Relaxed structures: P63/mmc SrAgP(0001) on P63/mmc Li3P(10-10)

2 cells of SrAgP(0001) on 1 of Li3P(10-10), with [2-1-10] along [1-210]; the film is strained by −1.0% and −3.9% in the plane and +2.1% along its normal. The learned potential PET-MAD placed the film on the substrate, for up to three pairs of terminations. DFT then relaxed up to 6 Å on each side of the interface, with the rest of the substrate held and the rest of the film rigid, and the same atoms of each slab alone.

The interface (12 Ag, 42 Li, 26 P and 12 Sr atoms), relaxed in r2SCAN+rVV10:
92
Lattice="4.221 0 0 0 7.5338 0 0 0 64" pbc="T T F"
Li 2.117 5.649 6.749
Li 0.002 0.558 8.018
Li 4.218 3.203 8.018
P 0.005 5.648 7.961
P 2.112 1.881 9.02
Li 2.108 4.408 9.152
Li 2.113 6.889 9.156
Li 0.001 1.877 10.328
Li 0.002 5.645 10.376
Li 2.108 0.635 11.561
Li 2.11 3.132 11.56
P 2.112 5.651 11.582
P 0 1.883 12.774
Li 0 4.399 12.774
Li 0 6.902 12.774
Li 2.111 1.883 13.992
Li 2.111 5.65 13.992
Li 0 0.632 15.211
Li 0 3.135 15.211
P 0 5.65 15.211
P 2.111 1.883 16.429
Li 2.111 4.399 16.429
Li 2.111 6.902 16.429
Li 0 1.883 17.648
Li 0 5.65 17.648
Li 2.111 0.632 18.866
Li 2.111 3.135 18.866
P 2.111 5.65 18.866
P 0 1.883 20.085
Li 0 4.399 20.085
Li 0 6.902 20.085
Li 2.111 1.883 21.303
Li 2.111 5.65 21.303
Li 0 0.632 22.522
Li 0 3.135 22.522
P 0 5.65 22.522
P 2.111 1.883 23.74
Li 2.111 4.399 23.74
Li 2.111 6.902 23.74
Li 0 1.883 24.959
Li 0 5.65 24.959
Li 2.111 0.632 26.177
Li 2.111 3.135 26.177
P 2.111 5.65 26.177
Li 4.219 6.864 27.273
P 4.219 1.816 27.366
Li 4.219 4.372 27.491
Li 2.107 1.736 28.576
Li 2.108 6.032 28.657
Li 4.217 2.835 29.752
Li 4.217 0.439 29.892
P 4.217 5.483 29.885
Li 2.106 4.2 30.274
P 2.106 1.812 30.998
Li 2.104 6.758 31.679
Li 4.217 1.144 32.463
Sr 4.212 4.055 32.675
P 2.101 5.497 34.242
Ag 4.211 6.794 34.365
Ag 2.101 2.893 34.584
P 4.211 1.708 34.862
Sr 2.1 0.401 36.639
Sr 4.21 4.216 36.656
Ag 4.211 1.683 38.747
P 2.1 2.959 38.746
Ag 2.1 5.449 38.747
P 4.21 6.726 38.746
Sr 2.099 0.426 40.854
Sr 4.21 4.193 40.854
P 4.21 1.661 42.959
Ag 2.099 2.938 42.958
P 2.1 5.428 42.959
Ag 4.21 6.705 42.958
Sr 2.1 0.427 45.064
Sr 4.21 4.194 45.064
Ag 4.211 1.683 47.172
P 2.1 2.959 47.171
Ag 2.1 5.449 47.172
P 4.21 6.726 47.171
Sr 2.099 0.426 49.279
Sr 4.21 4.193 49.279
P 4.21 1.661 51.384
Ag 2.099 2.938 51.383
P 2.1 5.428 51.384
Ag 4.21 6.705 51.383
Sr 2.099 0.391 53.463
Sr 4.21 4.25 53.501
P 2.1 2.928 55.336
Ag 4.211 1.767 55.514
P 4.211 6.722 55.708
Ag 2.101 5.317 55.818
Sr 2.098 0.547 57.312

The strained slab of P63/mmc SrAgP(0001) alone (12 Ag, 12 P and 12 Sr atoms), relaxed in r2SCAN+rVV10:
36
Lattice="4.221 0 0 0 7.5338 0 0 0 38.4" pbc="T T F"
Sr 4.201 3.968 6.947
P 2.091 5.345 8.488
Ag 4.201 6.74 8.457
Ag 2.091 2.778 8.781
P 4.202 1.606 8.882
Sr 2.091 0.291 10.751
Sr 4.202 4.139 10.806
Ag 4.202 1.593 12.882
P 2.091 2.869 12.881
Ag 2.092 5.36 12.882
P 4.202 6.636 12.881
Sr 2.091 0.336 14.988
Sr 4.201 4.103 14.988
P 4.202 1.572 17.093
Ag 2.091 2.848 17.092
P 2.091 5.339 17.093
Ag 4.201 6.615 17.092
Sr 2.091 0.338 19.198
Sr 4.202 4.104 19.198
Ag 4.202 1.593 21.307
P 2.091 2.869 21.306
Ag 2.092 5.36 21.307
P 4.202 6.636 21.306
Sr 2.091 0.336 23.413
Sr 4.201 4.103 23.413
P 4.202 1.572 25.518
Ag 2.091 2.848 25.517
P 2.091 5.339 25.518
Ag 4.201 6.615 25.517
Sr 2.091 0.301 27.597
Sr 4.201 4.16 27.636
P 2.092 2.838 29.471
Ag 4.203 1.677 29.649
P 4.202 6.632 29.842
Ag 2.093 5.227 29.952
Sr 2.089 0.458 31.447

The interface (12 Ag, 42 Li, 26 P and 12 Sr atoms), relaxed in r2SCAN+rVV10:
92
Lattice="4.221 0 0 0 7.5338 0 0 0 64.8" pbc="T T F"
Li 2.117 5.649 6.581
Li 0.002 0.558 7.85
P 0.005 5.648 7.793
Li 4.218 3.203 7.85
P 2.112 1.881 8.852
Li 2.108 4.408 8.985
Li 2.113 6.889 8.989
Li 0.001 1.877 10.16
Li 0.002 5.645 10.208
Li 2.108 0.635 11.394
Li 2.11 3.132 11.393
P 2.112 5.651 11.415
P 0 1.883 12.606
Li 0 4.399 12.606
Li 0 6.902 12.606
Li 2.111 1.883 13.825
Li 2.111 5.65 13.825
Li 0 0.632 15.043
Li 0 3.135 15.043
P 0 5.65 15.043
P 2.111 1.883 16.262
Li 2.111 4.399 16.262
Li 2.111 6.902 16.262
Li 0 1.883 17.48
Li 0 5.65 17.48
Li 2.111 0.632 18.699
Li 2.111 3.135 18.699
P 2.111 5.65 18.699
P 0 1.883 19.917
Li 0 4.399 19.917
Li 0 6.902 19.917
Li 2.111 1.883 21.136
Li 2.111 5.65 21.136
Li 0 0.632 22.354
Li 0 3.135 22.354
P 0 5.65 22.354
P 2.111 1.883 23.573
Li 2.111 4.399 23.573
Li 2.111 6.902 23.573
Li 0 1.883 24.791
Li 0 5.65 24.791
Li 2.111 0.632 26.01
Li 2.111 3.135 26.01
P 2.111 5.65 26.01
P 4.22 1.88 27.227
Li 0 6.884 27.157
Li 0 4.376 27.272
Li 2.11 5.686 28.435
Li 2.11 2.064 28.489
Li 4.22 0.646 29.456
P 4.221 5.68 29.579
Li 4.219 3.167 29.924
Li 2.108 6.993 30.909
P 2.11 1.962 30.98
Li 2.107 4.442 30.96
Li 4.22 1.186 31.948
Ag 4.216 5.644 32.074
P 2.105 5.931 33.249
Sr 2.104 3.336 34.6
Sr 4.215 6.887 35.008
Ag 4.214 1.951 36.801
P 4.214 4.396 36.894
Ag 2.103 5.682 36.934
P 2.103 0.693 36.983
Sr 2.103 3.193 39.017
Sr 4.214 6.96 39.017
Ag 2.104 0.681 41.125
P 4.214 1.958 41.124
Ag 4.215 4.448 41.125
P 2.103 5.725 41.124
Sr 2.103 3.192 43.231
Sr 4.214 6.958 43.231
P 2.104 0.66 45.337
Ag 4.213 1.937 45.336
P 4.214 4.427 45.337
Ag 2.103 5.704 45.336
Sr 2.103 3.193 47.441
Sr 4.214 6.96 47.441
Ag 2.104 0.681 49.55
P 4.214 1.958 49.549
Ag 4.215 4.448 49.55
P 2.103 5.725 49.549
Sr 2.103 3.192 51.656
Sr 4.214 6.958 51.656
P 2.105 0.651 53.698
Ag 4.216 1.959 53.722
P 4.214 4.435 53.778
Ag 2.103 5.691 53.826
Sr 4.215 7.074 55.797
Sr 2.105 3.087 55.895
P 4.215 1.88 57.617
Ag 2.105 1.043 58.272

The strained slab of P63/mmc SrAgP(0001) alone (12 Ag, 12 P and 12 Sr atoms), relaxed in r2SCAN+rVV10:
36
Lattice="4.221 0 0 0 7.5338 0 0 0 40.32" pbc="T T F"
Ag 4.21 4.801 7.275
P 2.1 5.617 7.901
Sr 4.21 6.852 9.602
Sr 2.1 3.319 9.675
P 2.099 0.685 11.663
Ag 4.21 1.925 11.682
Ag 2.099 5.727 11.717
P 4.21 4.419 11.819
Sr 2.099 3.189 13.838
Sr 4.209 6.956 13.838
Ag 2.099 0.678 15.946
P 4.209 1.954 15.945
Ag 4.21 4.445 15.946
P 2.099 5.721 15.945
Sr 2.099 3.188 18.053
Sr 4.209 6.955 18.053
P 2.099 0.656 20.158
Ag 4.209 1.933 20.157
P 4.21 4.423 20.158
Ag 2.098 5.7 20.157
Sr 2.099 3.189 22.263
Sr 4.209 6.956 22.263
Ag 2.099 0.678 24.371
P 4.209 1.954 24.37
Ag 4.21 4.445 24.371
P 2.099 5.721 24.37
Sr 2.099 3.188 26.478
Sr 4.209 6.955 26.478
P 2.1 0.647 28.519
Ag 4.212 1.956 28.543
P 4.21 4.431 28.599
Ag 2.099 5.688 28.648
Sr 4.21 7.071 30.618
Sr 2.1 3.083 30.717
P 4.21 1.876 32.438
Ag 2.101 1.039 33.093
